Relaxed crystal structures

ZnInON (P3m1), relaxed in r2SCAN:
{"group": "P3m1", "cell": {"a": 3.448, "c": 5.398}, "sites": [["Zn", "1b", "1/3", "2/3", 0], ["N", "1b", "1/3", "2/3", 0.3659], ["In", "1c", "2/3", "1/3", 0.4861], ["O", "1c", "2/3", "1/3", 0.8857]]}

BaZnOTe (P3m1), relaxed in r2SCAN:
{"group": "P3m1", "cell": {"a": 4.333, "c": 6.319}, "sites": [["Ba", "1b", "1/3", "2/3", 0], ["O", "1a", 0, 0, 0.1014], ["Zn", "1a", 0, 0, 0.4011], ["Te", "1c", "2/3", "1/3", 0.5583]]}
